Relaxed structures: Amm2 La4O4Se3(100) on Fm-3m LiI(100)

2 cells of La4O4Se3(100) on 3 of LiI(100), with [010] along [011]; the film is strained by +3.2% and −3.8% in the plane and +0.1% along its normal. The learned potential PET-MAD placed the film on the substrate, for up to three pairs of terminations. DFT then relaxed up to 6 Å on each side of the interface, with the rest of the substrate held and the rest of the film rigid, and the same atoms of each slab alone.

The strained slab of Amm2 La4O4Se3(100) alone (24 La, 24 O and 18 Se atoms), relaxed in r2SCAN+rVV10:
66
Lattice="4.2215 0 0 0 12.6645 0 0 0 40.32" pbc="T T F"
Se 0.019 8.005 7.387
O 0.018 4.579 7.626
La 2.131 5.703 7.666
La 2.129 9.725 9.313
O 0.018 10.706 9.519
La 0.019 3.332 9.556
O 2.129 4.44 9.585
Se 0.018 7.432 10.135
Se 2.13 1.018 10.253
O 2.129 10.471 11.6
La 0.018 11.697 11.562
O 0.018 4.237 11.686
La 2.129 5.533 11.705
Se 2.129 1.198 12.757
Se 0.018 7.49 12.78
O 2.128 4.532 13.814
O 0.017 10.864 13.814
La 0.019 3.33 13.872
La 2.13 9.662 13.872
Se 2.127 1.71 15.892
O 0.019 4.568 15.896
La 2.129 5.691 15.895
Se 0.016 8.043 15.892
O 2.13 10.9 15.896
La 0.018 12.024 15.895
La 0.018 3.328 17.923
La 2.128 9.66 17.923
O 2.128 4.529 17.979
O 0.017 10.862 17.979
Se 2.129 1.143 18.929
Se 0.019 7.476 18.929
O 0.022 4.208 20.169
La 2.13 5.452 20.168
O 2.133 10.541 20.169
La 0.019 11.784 20.168
Se 2.132 1.147 21.413
Se 0.021 7.479 21.413
La 0.019 3.33 22.419
O 2.128 4.532 22.361
La 2.13 9.662 22.419
O 0.017 10.864 22.361
Se 2.127 1.71 24.439
O 0.019 4.568 24.442
La 2.129 5.691 24.442
Se 0.016 8.043 24.439
O 2.13 10.9 24.442
La 0.018 12.024 24.442
La 0.018 3.328 26.47
O 2.128 4.529 26.525
La 2.128 9.66 26.47
O 0.017 10.862 26.525
Se 2.129 1.143 27.476
Se 0.019 7.476 27.476
O 2.132 10.578 28.633
La 0.019 11.875 28.611
O 0.021 4.139 28.722
La 2.13 5.364 28.756
Se 0.022 7.378 30.009
Se 2.131 1.114 30.118
O 0.02 10.776 30.72
O 2.13 4.377 30.796
La 2.132 9.653 30.758
La 0.016 3.386 31.008
O 2.134 10.895 32.681
La 0.018 12.017 32.651
Se 2.134 1.651 32.905
